Relaxed structures: Im-3m Li(111) on Pm-3m PaIr3(111)

4 cells of Li(111) on 3 of PaIr3(111), with [1-10] along [1-21]; the film is strained by +0.9% and +0.9% in the plane and −0.3% along its normal. The learned potential PET-MAD placed the film on the substrate, for up to three pairs of terminations. DFT then relaxed up to 6 Å on each side of the interface, with the rest of the substrate held and the rest of the film rigid, and the same atoms of each slab alone.

The interface (Ir45Li48Pa15), relaxed in r2SCAN+rVV10:
108
Lattice="0 9.9188 0 -8.5899 -4.9594 0 0 0 34.56" pbc="T T F"
Ir -7.149 -4.125 6.647
Ir -7.168 0.821 6.648
Ir -4.286 0.835 6.647
Ir -1.441 0.821 6.648
Pa -5.733 3.294 6.577
Pa -0.006 3.294 6.577
Ir -4.304 5.781 6.648
Ir -1.422 5.794 6.647
Pa -2.87 8.253 6.577
Ir -5.734 -1.665 6.653
Ir -2.87 3.295 6.653
Ir -0.007 8.254 6.653
Pa -5.729 -0.005 8.879
Pa -2.865 4.954 8.879
Pa -0.002 9.914 8.879
Ir -7.173 -2.475 8.986
Ir -4.282 -2.473 8.984
Ir -2.864 -0.015 8.986
Ir -7.146 2.486 8.984
Ir -4.309 2.484 8.986
Ir -1.419 2.486 8.984
Ir -5.727 4.945 8.986
Ir -0.001 4.945 8.986
Ir -1.446 7.444 8.986
Pa -5.727 -3.306 11.305
Ir -7.158 -0.827 11.305
Ir -4.295 -0.827 11.305
Ir -1.432 -0.827 11.305
Ir -5.727 1.653 11.305
Pa -2.863 1.653 11.305
Ir 0 1.653 11.305
Ir -7.158 4.133 11.305
Ir -4.295 4.133 11.305
Ir -1.432 4.133 11.305
Ir -2.863 6.612 11.305
Pa 0 6.613 11.305
Ir -7.151 -4.125 13.615
Ir -5.729 -1.662 13.608
Ir -7.166 0.829 13.611
Ir -4.289 0.832 13.61
Ir -1.437 0.83 13.608
Ir -2.864 3.296 13.613
Ir -4.301 5.788 13.61
Ir -1.426 5.789 13.609
Ir -0.002 8.258 13.61
Pa -2.865 -1.653 13.709
Pa -5.729 3.307 13.716
Pa -0.002 3.307 13.724
Pa -5.725 -0.013 15.883
Pa -0.005 0.002 15.888
Pa -2.852 4.961 15.889
Ir -7.145 -2.486 15.993
Ir -2.865 0.009 15.982
Ir -7.168 2.473 15.988
Ir -4.291 2.473 15.982
Ir -1.448 2.466 15.998
Ir -5.723 4.965 15.993
Ir 0 4.979 15.998
Ir -4.301 7.429 15.981
Ir -1.425 7.439 15.973
Li -2.895 1.629 17.959
Li -5.688 6.594 17.953
Li -0.007 6.662 17.961
Li -8.396 -3.132 18.302
Li -4.106 -0.859 18.276
Li -7.399 -0.722 18.311
Li -5.796 1.786 18.262
Li -1.366 3.883 18.291
Li -4.344 4.015 18.304
Li -7.029 4.156 18.299
Li -2.946 6.799 18.274
Li -1.565 8.936 18.258
Li -5.814 -1.752 20.346
Li -1.467 0.888 20.333
Li -1.385 5.738 20.343
Li -5.789 3.269 20.633
Li -4.312 0.762 20.843
Li -4.288 5.778 20.849
Li -0.083 8.277 20.857
Li -0.036 3.283 21.167
Li -7.172 0.809 21.742
Li -2.912 3.299 21.744
Li -2.9 -1.674 21.77
Li -7.187 5.739 21.763
Li -5.752 -1.67 23.173
Li -1.457 0.81 23.173
Li -5.752 3.289 23.173
Li -1.457 5.769 23.173
Li -4.314 0.809 24.042
Li -0.019 3.288 24.042
Li -4.314 5.768 24.042
Li -0.019 8.248 24.042
Li -7.176 0.81 25.168
Li -2.881 3.289 25.168
Li -7.176 5.769 25.168
Li -2.881 8.249 25.168
Li -5.745 -1.673 26.202
Li -1.451 0.807 26.202
Li -5.745 3.287 26.202
Li -1.451 5.766 26.202
Li -4.311 0.813 26.853
Li -0.016 3.292 26.853
Li -4.311 5.772 26.853
Li -0.016 8.252 26.853
Li -7.173 0.811 28.169
Li -2.877 3.291 28.169
Li -7.173 5.77 28.169
Li -2.877 8.25 28.169

The strained slab of Im-3m Li(111) alone (Li48), relaxed in r2SCAN+rVV10:
48
Lattice="0 9.9188 0 -8.5899 -4.9594 0 0 0 25.6" pbc="T T F"
Li -5.773 -1.671 7.254
Li -1.469 0.824 7.254
Li -5.765 3.326 7.253
Li -1.492 5.788 7.253
Li -4.341 0.826 8.458
Li -0.048 3.31 8.468
Li -4.338 5.789 8.485
Li -0.038 8.261 8.466
Li -7.203 -4.131 9.155
Li -2.901 -1.649 9.153
Li -7.198 0.824 9.153
Li -2.908 3.304 9.153
Li -5.765 -1.658 10.266
Li -1.473 0.825 10.265
Li -5.769 3.302 10.265
Li -1.473 5.781 10.266
Li -4.332 0.822 11.327
Li -0.033 3.301 11.331
Li -4.333 5.779 11.338
Li -0.039 8.262 11.331
Li -7.192 -4.143 12.238
Li -2.9 -1.663 12.237
Li -7.194 0.819 12.236
Li -2.896 3.297 12.236
Li -5.758 -1.664 13.321
Li -1.463 0.816 13.321
Li -5.758 3.295 13.321
Li -1.463 5.775 13.321
Li -4.32 0.815 14.19
Li -0.025 3.294 14.19
Li -4.32 5.774 14.19
Li -0.025 8.254 14.19
Li -7.182 -4.144 15.316
Li -2.887 -1.664 15.316
Li -7.182 0.815 15.316
Li -2.887 3.295 15.316
Li -5.752 -1.667 16.35
Li -1.457 0.813 16.35
Li -5.752 3.293 16.35
Li -1.457 5.772 16.35
Li -4.317 0.819 17.001
Li -0.022 3.298 17.001
Li -4.317 5.778 17.001
Li -0.022 8.258 17.001
Li -7.179 -4.142 18.316
Li -2.884 -1.663 18.316
Li -7.179 0.817 18.316
Li -2.884 3.297 18.316
